Relaxed surfaces of Sc6SbS4 (Cmcm)

Miller indices refer to the conventional cell with roughly a = 3.8 Å, b = 12.1 Å, c = 18.7 Å. A slab's termination, or an adsorbate's site, needn't be the most stable one. Unless it was free, the lattice is the bulk crystal's, which may come from another functional.

A (130) slab (32 S, 8 Sb and 48 Sc atoms), relaxed in r2SCAN+rVV10:
88
Lattice="8.2576 0 0 0 18.6203 0 0 0 25.8711" pbc="T T F"
Sb 1.367 13.965 7.278
Sc 4.15 13.965 7.823
S 4.782 11.557 7.98
Sc 7.238 12.356 8.037
Sc 7.238 15.574 8.037
S 4.782 16.374 7.98
S 8.127 10.049 8.494
S 8.127 17.881 8.494
Sc 2.295 11.033 8.564
Sc 2.295 16.898 8.564
S 3.108 0.74 8.964
S 3.108 8.571 8.964
Sc 5.631 9.409 9.035
Sc 5.631 18.522 9.035
S 6.433 2.309 9.351
S 6.433 7.001 9.351
Sc 0.644 1.535 9.451
Sc 0.644 7.775 9.451
Sb 1.618 4.655 9.713
Sc 4.013 2.945 9.861
Sc 4.013 6.365 9.861
Sc 6.962 4.655 10.062
Sc 1.806 13.965 10.237
Sb 7.178 13.965 10.387
Sc 4.73 12.29 10.567
Sc 4.73 15.64 10.567
Sc 8.044 10.98 11.043
S 2.285 11.635 10.982
S 2.285 16.296 10.982
Sc 8.044 16.951 11.043
S 5.609 10.069 11.442
S 5.609 17.862 11.442
Sc 3.1 9.317 11.555
Sc 3.1 18.614 11.555
S 0.601 0.71 11.804
S 0.601 8.6 11.804
Sc 6.45 1.691 11.983
Sc 6.45 7.619 11.983
S 3.938 2.274 12.288
S 3.938 7.036 12.288
Sc 1.51 3.008 12.425
Sc 1.51 6.302 12.425
Sc 4.569 4.655 12.656
Sb 7.416 4.655 12.872
Sb 4.531 13.965 12.999
Sc 7.378 13.965 13.215
Sc 2.179 12.318 13.446
Sc 2.179 15.612 13.446
S 8.009 11.584 13.583
S 8.009 16.346 13.583
Sc 5.496 11.001 13.888
Sc 5.496 16.93 13.888
S 3.088 10.02 14.067
S 3.088 17.911 14.067
Sc 0.589 0.006 14.316
Sc 0.589 9.304 14.316
S 6.338 0.759 14.429
S 6.338 8.551 14.429
Sc 3.902 1.669 14.828
Sc 3.902 7.641 14.828
S 1.404 2.325 14.889
S 1.404 6.986 14.889
Sc 7.217 2.98 15.304
Sc 7.217 6.33 15.304
Sb 4.768 4.655 15.484
Sc 1.883 4.655 15.634
Sc 4.985 13.965 15.809
Sc 7.933 12.256 16.01
Sc 7.933 15.675 16.01
Sb 2.071 13.965 16.158
Sc 3.045 10.845 16.42
Sc 3.045 17.085 16.42
S 5.514 11.619 16.521
S 5.514 16.312 16.521
Sc 6.316 0.099 16.836
Sc 6.316 9.212 16.836
S 0.581 10.05 16.907
S 0.581 17.881 16.907
Sc 1.394 1.723 17.307
Sc 1.394 7.588 17.307
S 3.819 0.739 17.377
S 3.819 8.571 17.377
Sc 4.709 3.046 17.834
Sc 4.709 6.264 17.834
S 7.165 2.247 17.891
S 7.165 7.063 17.891
Sc 7.797 4.655 18.048
Sb 2.322 4.655 18.593

A (012) slab (24 S, 6 Sb and 36 Sc atoms), relaxed in r2SCAN+rVV10:
66
Lattice="3.7579 0 0 0 30.485 0 0 0 27.5797" pbc="T T F"
Sc 0 0.51 7.575
Sc 1.879 3.272 7.598
S 0 28.607 8.496
Sc 1.879 7.374 8.577
S 0 9.101 8.622
Sb 0 5.081 8.875
S 1.879 1.278 9.026
S 0 12.551 9.536
Sc 1.879 10.639 9.665
Sc 0 26.501 9.971
Sc 1.879 29.499 10.105
Sc 1.879 14.221 10.257
S 0 16.07 10.421
Sc 0 2.255 10.466
Sc 1.879 5.267 11.125
Sc 0 8.194 11.088
Sc 1.879 17.761 11.143
S 0 19.566 11.112
Sb 0 23.511 11.23
S 1.879 27.312 11.322
Sc 1.879 21.312 11.598
S 0 30.434 11.748
Sc 0 12.067 12.087
S 1.879 2.987 12.192
Sb 1.879 9.854 12.536
S 0 6.166 12.618
Sc 1.879 25.173 12.588
S 1.879 13.762 12.65
Sc 0 28.128 12.798
Sc 0 15.474 13.102
Sc 1.879 0.715 13.418
S 1.879 17.279 13.545
Sc 0 3.869 13.79
Sc 0 19.112 13.79
S 1.879 20.944 14.035
Sc 1.879 7.023 14.162
Sc 0 22.749 14.478
Sc 0 10.096 14.781
S 1.879 24.461 14.929
S 0 1.573 14.962
Sc 1.879 13.05 14.991
Sb 1.879 28.369 15.044
S 1.879 4.751 15.387
Sc 0 26.157 15.492
S 0 7.79 15.832
Sc 1.879 16.911 15.982
S 1.879 10.912 16.258
Sb 0 14.712 16.349
Sc 1.879 20.463 16.437
Sc 1.879 2.472 16.455
S 0 18.658 16.468
Sc 0 30.029 16.492
Sc 0 5.484 17.113
S 0 22.154 17.158
Sc 1.879 24.003 17.322
Sc 1.879 8.724 17.474
Sc 0 11.722 17.609
Sc 1.879 27.584 17.915
S 0 25.672 18.044
S 1.879 6.46 18.554
Sb 0 2.657 18.704
Sc 1.879 0.365 19.002
S 0 29.123 18.957
S 0 9.616 19.084
Sc 1.879 4.466 19.982
Sc 0 7.228 20.005

A (136) slab (40 S, 10 Sb and 60 Sc atoms), relaxed in r2SCAN+rVV10 with the first 52 atoms held:
110
Lattice="8.2576 0 0 -1.1236 24.8638 0 0 0 27.4252" pbc="T T F"
S 1.759 14.553 11.635
Sc 3.341 23.882 11.563
Sc 5.692 5.152 11.656
Sc 6.92 11.286 11.749
Sb 4.042 11.364 11.661
Sc 5.131 17.584 11.656
S 0.244 20.616 11.677
Sb 6.219 23.805 11.651
S -0.06 5.871 11.984
Sc 2.411 6.673 12.342
Sc 7.542 14.898 12.287
S 2.625 17.997 12.329
Sc 6.052 20.943 12.344
Sc 1.484 0.421 12.52
S 4.886 7.362 12.606
S 3.933 1.123 12.762
Sc 7.336 8.064 12.849
Sc 6.408 1.812 13.026
Sc 1.643 12.406 13.024
S 5.071 15.352 13.039
Sc 0.154 18.45 13.082
S 0.621 2.614 13.385
Sc 0.775 22.063 13.62
Sc 3.127 3.333 13.713
Sb 1.477 9.544 13.718
S 7.452 12.733 13.691
Sc 2.565 15.764 13.713
S 5.936 18.796 13.734
Sb 3.653 21.985 13.708
Sc 4.355 9.466 13.805
S 5.633 4.051 14.041
Sc 4.977 13.079 14.344
Sc -0.154 4.853 14.399
S 0.06 16.177 14.386
Sc 3.487 19.123 14.401
Sc 6.052 23.465 14.576
S 2.321 5.542 14.663
S 0.244 24.167 14.819
Sc 4.77 6.244 14.906
Sc 7.336 10.586 15.081
S 2.506 13.532 15.096
Sc 5.846 16.631 15.138
Sc 2.719 24.856 15.083
S 6.314 0.794 15.441
S 4.886 10.913 15.748
Sc 6.468 20.243 15.676
Sc 0.562 1.513 15.769
Sb 7.17 7.724 15.774
Sc 0 13.945 15.769
S 3.371 16.976 15.79
Sb 1.088 20.165 15.764
Sc 1.79 7.647 15.862
Sb 4.418 2.851 7.497
S 5.302 24.103 7.588
Sc 1.629 2.734 7.779
S -0.692 21.392 8.263
Sc 3.058 24.681 8.317
S 0.847 4.945 8.422
Sc 6.702 4.121 8.569
Sc 3.319 5.386 9.102
S 5.759 6.337 9.199
Sc 5.355 22.188 9.277
Sc 7.073 0.82 9.383
S 2.785 22.396 9.494
Sb 1.746 0.714 9.682
Sc 0.03 6.949 9.759
S 2.523 7.762 9.806
Sc -0.754 19.444 9.763
S 5.072 19.742 10.231
Sc 0.329 22.653 10.157
Sc 4.102 2.296 10.417
Sc 4.96 8.452 10.428
S 7.432 9.254 10.394
Sc 1.793 16.729 10.466
S 6.563 2.914 10.749
S -0.693 17.078 10.836
Sc 0.794 3.656 10.856
Sc 1.626 9.805 10.895
Sc 4.172 14.21 11.066
Sc 2.794 20.444 11.242
S 3.209 4.429 11.406
S 3.045 2.237 16.02
Sc 2.337 11.085 16.183
Sc 0.959 17.319 16.359
Sc 3.505 21.724 16.53
Sc 5.461 3.009 16.57
S 5.823 14.45 16.589
S 7.949 3.751 16.676
Sc 2.152 4.369 17.008
Sc 3.338 14.8 16.959
S 5.956 22.275 17.031
Sc 0.17 23.077 16.997
S 0.058 11.787 17.194
Sc 4.802 8.876 17.269
S 2.607 23.767 17.619
Sb 4.509 5.952 17.743
Sc 5.884 12.085 17.662
Sc 5.1 24.58 17.667
S 2.345 9.133 17.931
Sc 7.438 5.846 18.042
Sc -0.225 9.341 18.149
S 0.495 0.328 18.226
Sc 2.935 1.279 18.323
Sc 7.809 2.544 18.856
S 5.407 1.72 19.003
Sc 2.072 6.848 19.108
S 5.823 10.137 19.163
Sc 4.626 3.931 19.646
S -0.172 7.426 19.838
Sb 1.836 3.814 19.928

A (025) slab (32 S, 8 Sb and 48 Sc atoms), relaxed in r2SCAN+rVV10 with the first 35 atoms held:
88
Lattice="3.7579 0 0 1.879 35.455 0 0 0 27.4963" pbc="T T F"
S 1.879 15.144 11.558
Sc 3.758 16.896 11.827
Sb 1.879 11.241 11.934
S 1.879 18.72 11.967
S 3.758 33.562 11.984
S 3.758 1.273 12.141
Sc 3.758 20.541 12.204
S 1.879 4.353 12.266
S 3.758 7.519 12.423
S 1.879 22.362 12.44
Sb 1.879 29.841 12.473
Sc 3.758 24.186 12.581
S 1.879 25.937 12.85
Sc 3.758 27.656 13.104
Sc 1.879 34.56 13.407
Sc 3.758 31.699 13.62
Sc 1.879 2.217 13.708
Sc 3.758 5.381 13.788
Sc 1.879 8.545 13.869
Sc 1.879 14.518 13.957
Sc 3.758 11.656 14.17
Sc 1.879 18.56 14.473
S 3.758 20.28 14.727
Sc 1.879 22.031 14.996
Sb 3.758 16.376 15.104
S 3.758 23.855 15.137
S 3.758 3.243 15.153
S 1.879 6.409 15.31
S 3.758 9.488 15.436
Sc 1.879 25.676 15.373
S 1.879 12.654 15.593
S 3.758 27.497 15.609
Sb 3.758 34.976 15.642
Sc 1.879 29.321 15.75
S 3.758 31.072 16.019
Sc 1.879 4.249 7.658
Sc 1.879 30.774 7.674
Sc 3.758 33.597 7.71
Sc 3.758 1.462 7.821
S 3.758 10.059 8.131
Sc 1.879 8.353 8.259
S 3.758 13.564 8.636
S 1.879 28.482 8.715
Sb 3.758 6.122 8.802
Sc 1.879 11.696 8.995
Sc 1.879 15.296 9.13
S 3.758 17.159 9.07
S 3.758 31.553 9.113
S 1.879 34.689 9.062
S 1.879 2.376 9.244
S 3.758 20.722 9.481
Sc 1.879 18.919 9.56
Sb 3.758 24.578 9.559
Sc 1.879 22.479 9.937
Sc 3.758 29.342 10.22
Sc 1.879 26.545 10.368
Sc 1.879 32.518 10.545
Sc 1.879 0.243 10.58
Sc 3.758 3.457 10.632
Sc 3.758 9.405 10.688
Sc 1.879 6.516 11.011
Sc 3.758 13.387 11.244
Sc 1.879 32.828 16.326
Sc 1.879 4.246 16.563
Sc 3.758 1.363 16.891
Sc 3.758 7.292 16.947
Sc 1.879 10.504 16.978
Sc 3.758 13.689 17.042
Sc 3.758 19.711 17.204
Sc 1.879 16.844 17.519
Sc 3.758 23.759 17.638
Sb 1.879 21.675 18.015
Sc 3.758 27.309 18.018
S 1.879 25.512 18.097
S 1.879 8.372 18.348
S 3.758 11.515 18.416
Sc 3.758 30.923 18.447
S 1.879 29.064 18.507
S 1.879 14.571 18.588
Sc 3.758 34.525 18.58
Sb 3.758 4.644 18.77
S 3.758 17.84 18.773
S 1.879 32.657 18.935
Sc 1.879 2.411 19.317
S 3.758 0.704 19.444
Sc 3.758 9.366 19.756
Sc 1.879 12.383 19.78
Sc 1.879 6.502 19.935

A (131) slab (32 S, 8 Sb and 48 Sc atoms), relaxed in r2SCAN+rVV10 with the first 31 atoms held:
88
Lattice="8.2576 0 0 2.5653 18.8217 0 0 0 26.5398" pbc="T T F"
S 3.068 16.505 11.287
Sc 8.819 17.219 11.625
S 6.314 17.933 11.964
Sb 2.039 12.412 12.311
Sc 3.843 18.723 12.346
Sc 7.897 10.698 12.392
Sc 4.917 12.395 12.427
S 5.448 9.978 12.572
S 7.06 0.548 12.703
Sc 2.973 9.256 12.728
S 8.76 8.389 12.866
Sc 7.897 14.03 12.884
Sc 6.254 7.608 12.984
Sc 4.611 1.186 13.084
S 3.748 6.827 13.102
Sc 1.277 5.96 13.24
S 5.448 14.668 13.264
S 7.06 5.238 13.395
Sc 7.591 2.82 13.54
Sc 4.611 4.517 13.575
Sc 2.973 15.314 13.621
Sb 2.212 2.803 13.656
S 8.76 16.105 14.004
Sc 6.254 16.818 14.342
S 3.748 17.532 14.68
Sb 7.731 12.012 15.028
Sc 5.332 10.298 15.109
Sc 2.352 11.995 15.144
Sc 9.535 18.323 15.063
S 2.883 9.577 15.289
S 4.495 0.147 15.42
S 2.265 15.512 7.754
Sc 4.723 14.804 7.965
Sc 8.062 16.114 8.427
S 5.625 17.071 8.415
Sc 3.139 17.545 9.06
Sb 4.453 12.272 9.199
S 8.855 18.388 9.195
S 7.845 10.322 9.706
Sc 3.819 0.295 9.773
S 1.326 1.028 9.845
Sc 2.021 10.964 9.839
Sc 7.209 12.811 9.792
S 2.949 8.674 10.054
Sc 5.394 9.622 10.132
Sc 2.296 14.367 10.091
S 6.217 7.157 10.279
Sc 7.163 1.586 10.439
Sc 8.704 8.005 10.428
S 1.293 5.602 10.525
Sb 4.745 3.231 10.589
S 8.066 15.017 10.611
Sc 3.763 6.333 10.678
Sc 1.844 3.211 10.891
Sc 7.145 4.893 10.915
Sc 5.556 15.804 10.862
S 6.194 7.915 15.532
Sc 8.606 8.944 15.466
Sc 3.691 7.183 15.678
Sc 5.354 13.584 15.712
Sc 2.062 0.779 15.82
S 1.175 6.429 15.754
S 4.493 4.813 16.036
Sc 6.999 5.443 16.018
S 2.925 14.254 16.046
Sc 8.707 14.922 16.232
Sb 7.872 2.38 16.298
Sc 2.046 4.084 16.322
Sc 4.977 2.39 16.413
S 6.25 15.67 16.815
Sc 3.737 16.49 16.921
S 9.492 17.055 17.511
Sc 2.709 9.746 17.749
Sc 7.806 11.406 17.712
Sc 7.046 17.997 17.671
Sb 5.009 11.355 17.923
Sc 6.1 8.391 17.964
Sc 1.11 6.689 18.221
S 8.564 9.124 18.251
S 4.561 18.476 18.284
Sc 7.8 0.437 18.368
S 3.65 7.516 18.364
Sc 4.464 5.03 18.487
S 6.883 6.001 18.679
Sc 2.62 2.022 18.784
Sc 7.781 3.66 18.838
S 1.981 4.43 18.993
Sb 5.405 1.916 19.34

A (132) slab (32 S, 8 Sb and 48 Sc atoms), relaxed in r2SCAN+rVV10:
88
Lattice="8.2576 0 0 -3.1271 19.4134 0 0 0 26.4707" pbc="T T F"
S 2.268 14.332 7.878
Sc 4.717 13.623 8.003
Sb 4.403 10.908 8.649
Sc -0.181 14.856 8.592
S 5.624 15.802 8.755
S -0.416 8.984 8.996
Sb 4.912 1.959 9.136
S 1.324 4.243 9.08
S 6.223 5.801 9.207
S 2.961 7.295 9.189
Sc 2.011 9.577 9.314
Sc 2.09 1.911 9.418
Sc 5.396 8.249 9.409
Sc -1.107 11.448 9.417
Sc 7.209 3.537 9.542
Sc 3.791 4.863 9.516
Sc 0.459 6.62 9.505
Sc 3.118 16.15 9.475
S 0.598 16.988 9.68
Sc 2.304 12.883 10.063
Sc -1.861 17.708 10.318
S -0.192 13.476 10.591
S 3.895 18.288 10.565
Sc 5.564 14.207 11.031
Sc 1.476 18.921 11.024
Sc 7.634 1.026 11.621
S 3.056 14.818 11.561
Sc -0.395 9.031 11.664
Sc 4.956 10.753 11.72
Sc 1.319 4.087 11.847
Sc 6.206 5.859 11.899
Sc 2.91 7.571 11.861
S 5.406 8.28 11.905
Sc 0.58 15.497 11.916
Sb 2.242 0.896 11.976
Sc 4.576 2.676 12.024
S 7.043 3.44 12.039
S 3.734 5.077 11.994
S 0.463 6.617 12.004
Sb 2.104 10.647 12.022
S -1.93 16.215 12.357
Sc -0.383 12.186 12.69
Sc 3.846 16.952 12.846
S 5.428 12.734 13.219
S 1.388 17.547 13.252
Sc 2.97 13.329 13.625
Sc -1.058 18.095 13.781
S 0.488 14.065 14.113
Sb 7.839 0.22 14.449
S 2.9 7.428 14.432
Sc 5.367 8.191 14.447
S 1.222 4.251 14.467
S 6.209 5.79 14.476
Sb -0.556 9.971 14.495
S 4.537 2.587 14.566
Sc 7.033 3.296 14.61
Sc 3.737 5.008 14.572
Sc 0.366 6.78 14.624
Sc -2.022 14.784 14.555
Sc 4.987 0.114 14.75
Sc 2.081 1.836 14.807
Sc 2.309 9.841 14.85
S 3.76 15.463 14.91
Sc 5.34 11.359 15.447
Sc 1.252 16.073 15.44
S 2.921 11.993 15.906
S -1.25 16.805 15.88
Sc 0.419 12.573 16.153
Sc 4.512 17.397 16.408
S -2.04 13.293 16.791
Sc 2.734 7.33 16.929
Sc 1.226 4.247 16.966
Sc 6.152 6.004 16.955
Sc 3.698 14.131 16.996
Sc 4.547 2.619 17.062
Sc -0.405 8.956 17.053
Sc -0.335 18.832 17.053
Sc 7.932 1.291 17.157
S 6.982 3.572 17.282
S 3.72 5.066 17.264
Sb 5.031 8.909 17.335
S 0.362 6.625 17.391
S 2.101 1.883 17.475
S 1.192 14.479 17.715
Sb 2.413 19.373 17.822
Sc -1.261 15.425 17.879
Sc 2.099 16.657 18.468
S 4.548 15.949 18.593

A (001) slab (16 S, 4 Sb and 24 Sc atoms), relaxed in r2SCAN+rVV10:
44
Lattice="6.3201 0 0 -2.2345 7.176 0 0 0 33.5203" pbc="T T F"
Sc 3.534 7.027 7.775
S 3.848 1.21 8.174
S 2.794 4.794 8.184
Sc 2.087 2.659 9.441
Sc 0.981 6.173 9.486
S 0.965 0.306 9.643
S -0.181 3.873 9.604
Sc 5.191 1.615 10.372
Sc 4.087 5.215 10.384
Sc 1.695 0.543 12.047
Sc 0.571 4.098 12.047
Sb 3.278 2.994 12.138
Sb 2.137 6.565 12.175
Sc 5.302 1.65 13.805
Sc 4.184 5.241 13.812
S 1.065 0.332 14.465
S -0.055 3.919 14.466
Sc 0.935 6.197 15.145
Sc 2.047 2.605 15.162
S 4.161 1.298 16.007
S 3.042 4.881 16.012
Sc -1.113 3.59 16.765
Sc 4.082 7.174 16.755
S 1.042 2.29 17.514
S -0.074 5.883 17.509
Sc 3.156 0.983 18.358
Sc 2.033 4.567 18.376
S 4.138 3.256 19.056
S 3.024 6.845 19.055
Sc -0.099 1.938 19.716
Sc -1.215 5.524 19.708
Sb 0.831 4.199 21.345
Sb 1.925 0.594 21.383
Sc 3.507 3.045 21.474
Sc 2.398 6.666 21.473
Sc 0.012 1.973 23.149
Sc -1.118 5.55 23.136
S 4.237 3.282 23.877
S 3.15 6.891 23.917
Sc 1.988 4.591 24.035
Sc 3.116 0.929 24.079
S 1.355 2.378 25.346
S 0.174 5.97 25.336
Sc -0.566 3.737 25.745

A (025) slab (32 S, 8 Sb and 48 Sc atoms), relaxed in r2SCAN+rVV10 with the first 34 atoms held:
88
Lattice="3.7579 0 0 1.879 35.455 0 0 0 27.4881" pbc="T T F"
S 3.758 20.28 11.638
Sc 1.879 22.031 11.907
Sb 3.758 16.376 12.015
S 3.758 23.855 12.048
S 3.758 3.243 12.064
S 1.879 6.409 12.221
S 3.758 9.488 12.347
Sc 1.879 25.676 12.284
S 1.879 12.654 12.504
S 3.758 27.497 12.52
Sb 3.758 34.976 12.553
Sc 1.879 29.321 12.661
S 3.758 31.072 12.93
Sc 1.879 32.792 13.184
Sc 1.879 4.241 13.487
Sc 3.758 1.379 13.7
Sc 3.758 7.352 13.788
Sc 1.879 10.516 13.869
Sc 3.758 13.68 13.949
Sc 3.758 19.653 14.037
Sc 1.879 16.792 14.25
Sc 3.758 23.696 14.553
S 1.879 25.415 14.807
Sc 3.758 27.166 15.076
S 1.879 8.378 15.233
Sb 1.879 21.511 15.184
S 1.879 28.99 15.217
S 3.758 11.544 15.39
S 1.879 14.624 15.516
Sc 3.758 30.811 15.453
Sb 3.758 4.656 15.722
S 3.758 17.79 15.673
S 1.879 32.632 15.689
Sc 3.758 34.456 15.83
Sc 1.879 0.231 7.632
Sc 3.758 9.38 7.74
Sc 3.758 3.325 7.762
Sc 1.879 32.447 7.753
Sc 1.879 6.562 7.899
S 1.879 15.203 8.218
Sc 3.758 13.492 8.341
S 1.879 18.722 8.719
Sb 1.879 11.256 8.88
S 3.758 33.549 8.93
S 3.758 1.215 9.076
Sc 3.758 16.844 9.077
S 1.879 4.34 9.151
Sc 3.758 20.464 9.212
S 1.879 22.333 9.152
S 3.758 7.498 9.317
Sb 1.879 29.818 9.396
Sc 3.758 24.11 9.642
S 1.879 25.919 9.572
Sc 3.758 27.673 10.001
Sc 1.879 34.51 10.342
Sc 3.758 31.658 10.546
Sc 1.879 2.169 10.601
Sc 3.758 5.372 10.661
Sc 1.879 8.594 10.703
Sc 1.879 14.542 10.77
Sc 3.758 11.656 11.091
Sc 1.879 18.527 11.325
S 3.758 0.772 16.074
Sc 1.879 2.517 16.404
Sc 3.758 9.375 16.643
Sc 1.879 6.496 16.968
Sc 1.879 12.45 16.985
Sc 3.758 15.622 17.071
Sc 1.879 18.716 17.296
Sc 1.879 24.859 17.286
Sc 3.758 21.992 17.615
Sc 1.879 28.9 17.719
Sb 3.758 26.822 18.095
Sc 1.879 32.452 18.098
S 3.758 30.653 18.175
S 3.758 13.472 18.377
Sc 3.758 0.608 18.505
S 1.879 16.543 18.614
S 3.758 19.739 18.56
S 3.758 34.206 18.576
Sc 3.758 4.2 18.658
Sb 1.879 9.759 18.857
S 1.879 23 18.859
S 1.879 2.334 19.011
Sc 3.758 7.536 19.401
S 1.879 5.831 19.522
Sc 1.879 14.327 19.784
Sc 3.758 11.636 20.007

A (135) slab (40 S, 10 Sb and 60 Sc atoms), relaxed in r2SCAN+rVV10 with the first 45 atoms held:
110
Lattice="8.2576 0 0 -3.6889 23.1355 0 0 0 27.2558" pbc="T T F"
Sc 5.692 5.863 11.418
S -0.06 6.608 11.68
Sc 0.154 19.235 11.655
S 5.071 16.145 11.889
Sc 0.775 22.881 11.87
Sc 2.411 7.439 11.966
Sb 3.653 22.812 11.965
Sc 1.643 13.21 12.136
S 4.886 8.149 12.168
Sc -0.922 8.87 12.347
S -2.321 19.638 12.274
Sc 2.565 16.616 12.523
Sc 1.484 1.227 12.698
S -0.806 13.594 12.771
S 3.933 1.948 12.878
Sc 3.487 20.022 12.91
Sc 6.408 2.658 13.08
Sb 1.477 10.421 13.081
Sc 4.355 10.351 13.175
S 0.06 17.087 13.157
S 0.621 3.489 13.365
Sc 4.977 13.997 13.39
Sc 3.127 4.233 13.628
S 5.633 4.978 13.891
Sc -2.411 17.606 13.866
S 2.506 14.515 14.099
Sc -1.79 21.251 14.081
Sc -0.154 5.809 14.176
Sb 1.088 21.182 14.175
Sc -0.922 11.58 14.346
S 2.321 6.519 14.378
S 3.371 18.008 14.485
Sc 4.77 7.24 14.557
Sc 0 14.986 14.733
Sc 3.487 22.733 14.909
S 4.886 11.965 14.981
S 1.368 0.318 15.088
Sc 0.922 18.393 15.12
Sc 3.843 1.028 15.29
Sb -1.088 8.791 15.291
Sc 1.79 8.721 15.385
S 5.752 15.457 15.367
S 6.314 1.859 15.575
Sc 2.411 12.367 15.6
Sc 0.562 2.604 15.838
Sb 4.379 3.219 7.457
Sc 1.592 3.11 7.742
S 2.746 22.787 7.838
S 0.815 5.365 8.21
Sc 6.672 4.555 8.422
Sc -0.638 19.73 8.396
Sc 4.167 0.263 8.553
S -3.085 20.197 8.696
Sc 3.293 5.856 8.85
S 5.726 6.815 8.859
Sc 1.796 17.337 9.209
S 2.481 8.272 9.347
Sc -0.015 7.469 9.366
Sc 7.063 1.342 9.546
Sc 2.745 20.86 9.465
S -0.705 17.625 9.629
Sb 1.726 1.308 9.837
S -0.87 9.823 9.8
Sc 4.916 9.044 9.888
Sc 4.11 14.856 10.039
S 0.239 21.291 10.051
Sc 1.573 10.403 10.239
Sc 5.1 18.204 10.309
Sc 4.096 2.906 10.426
S 1.681 15.159 10.472
Sb 4.011 11.981 10.587
S 6.557 3.554 10.708
Sc -2.229 21.615 10.656
Sc 0.788 4.299 10.752
S 2.623 18.737 11.003
Sc -1.433 11.896 11.083
S 3.206 5.117 11.231
Sc -0.705 15.676 11.272
S 3.05 3.344 16.021
Sc 3.261 15.923 16.012
Sc 4.015 19.701 16.17
S -0.055 12.859 16.275
Sc 5.465 4.163 16.503
S -0.301 4.908 16.541
Sc 4.795 10.029 16.656
Sb -1.436 19.638 16.681
Sc 2.165 5.552 16.82
S 0.885 16.497 16.757
Sc 5.669 13.363 16.982
Sc 1.002 21.206 17.019
Sc -1.548 16.76 17.208
S 2.348 10.354 17.33
Sb 4.53 7.17 17.408
Sc -2.342 22.559 17.37
S 3.445 21.779 17.45
Sc -0.224 10.509 17.555
S 3.226 13.917 17.621
Sc -0.804 7.104 17.722
S 3.778 0.195 17.909
Sc 6.27 0.995 17.889
Sc 0.801 14.386 17.942
S 0.53 1.649 18.398
Sc 2.962 2.611 18.404
S 5.853 11.366 18.465
Sc 2.108 8.176 18.701
Sc -0.421 3.909 18.826
S 5.438 3.098 19.047
S -0.139 8.792 19.409
Sc 4.658 5.354 19.498
Sb 1.868 5.252 19.786

A (134) slab (40 S, 10 Sb and 60 Sc atoms), relaxed in r2SCAN+rVV10:
110
Lattice="8.2576 0 0 2.0035 21.6189 0 0 0 26.9399" pbc="T T F"
Sb 4.328 3.613 7.391
Sc 1.544 3.521 7.754
Sc 1.72 17.639 7.884
S 0.755 5.816 7.965
S 6.41 0.151 8.108
S 7.508 18.124 8.106
Sc 6.622 5.02 8.247
S 5.662 7.309 8.444
Sc 3.237 6.335 8.553
Sc 4.151 0.841 8.747
S 2.4 8.773 8.808
Sc 5.048 18.517 8.825
Sc 4.137 15.335 8.867
Sc 8.156 8.001 8.952
S 7.296 10.402 9.092
Sc 4.833 9.614 9.262
S 1.662 15.657 9.271
S 2.596 19.38 9.295
Sb 3.885 12.485 9.368
Sc 1.469 10.953 9.514
Sc 7.06 1.973 9.654
Sc 8.355 19.932 9.884
Sb 1.731 1.929 10.022
Sc 7.509 16.305 9.957
Sc 6.663 12.639 10.115
Sc 4.063 3.621 10.381
S 5.849 20.398 10.357
S 6.521 4.278 10.635
Sc 0.769 4.983 10.588
S 5.033 16.839 10.629
S 3.165 5.9 11.011
Sc 1.643 13.878 11.032
Sc 5.648 6.67 11.061
Sc 2.53 17.408 11.094
Sc 3.423 20.835 11.138
S 8.159 7.377 11.355
Sc 2.345 8.328 11.48
S 4.84 9.007 11.66
Sc 7.293 9.772 11.715
S 7.471 14.388 11.688
S 8.293 17.972 11.684
Sc 4.388 0.585 12.032
Sb 7.271 0.561 12.191
Sc 4.39 11.408 12.212
Sc 5.828 18.607 12.287
Sb 1.523 11.256 12.385
Sc 5.057 14.985 12.368
S 2.487 15.421 12.838
Sc 1.458 2.114 12.89
S 3.933 2.865 12.923
S 3.362 19.024 12.905
Sc 6.415 3.597 13.096
S 0.627 4.455 13.257
Sc 3.127 5.228 13.47
Sc 7.336 12.553 13.474
Sc 8.258 16.038 13.47
Sc 9.179 19.522 13.466
S 5.627 6.001 13.682
Sc 8.097 6.859 13.844
S 2.321 7.592 14.017
S 4.896 13.051 14.035
Sc 4.797 8.342 14.05
S 5.77 16.654 14.102
Sc 3.201 17.09 14.572
Sb 6.735 20.819 14.555
Sb 7.24 9.896 14.749
Sc 2.43 13.468 14.653
Sc 3.867 20.667 14.728
Sc 1.866 9.871 14.908
Sc 7.218 0.685 15.225
S 1.415 1.449 15.28
S 8.222 14.103 15.256
S 9.044 17.687 15.252
Sc 3.909 2.129 15.46
S 6.353 3.079 15.585
Sc 4.834 11.24 15.802
Sc 5.728 14.667 15.846
Sc 0.606 3.786 15.879
S 3.089 4.556 15.928
Sc 6.614 18.198 15.908
S 7.991 6.178 16.305
S 3.225 15.237 16.311
Sc 5.485 5.473 16.352
Sc 2.191 6.836 16.559
S 2.408 11.677 16.583
Sc 9.852 19.436 16.825
Sb 4.524 8.527 16.918
Sc 9.006 15.77 16.982
Sc 8.16 12.143 17.056
Sc 7.452 8.483 17.286
Sc 6.789 21.122 17.426
S 5.662 12.696 17.645
Sb 4.373 19.591 17.572
Sc 1.421 0.842 17.678
S 6.596 16.418 17.669
S 7.216 0.055 17.848
Sc 6.356 2.455 17.988
S 3.854 1.683 18.132
Sc 3.209 13.558 18.115
Sc 4.121 16.74 18.073
Sc 2.104 9.615 18.193
Sc 3.017 4.121 18.387
S 0.592 3.147 18.496
Sc 7.89 5.437 18.693
S 8.102 10.306 18.832
S 9.008 13.952 18.834
S 5.499 4.64 18.975
Sc 6.537 14.436 19.056
Sc 4.71 6.935 19.186
Sb 1.926 6.843 19.549
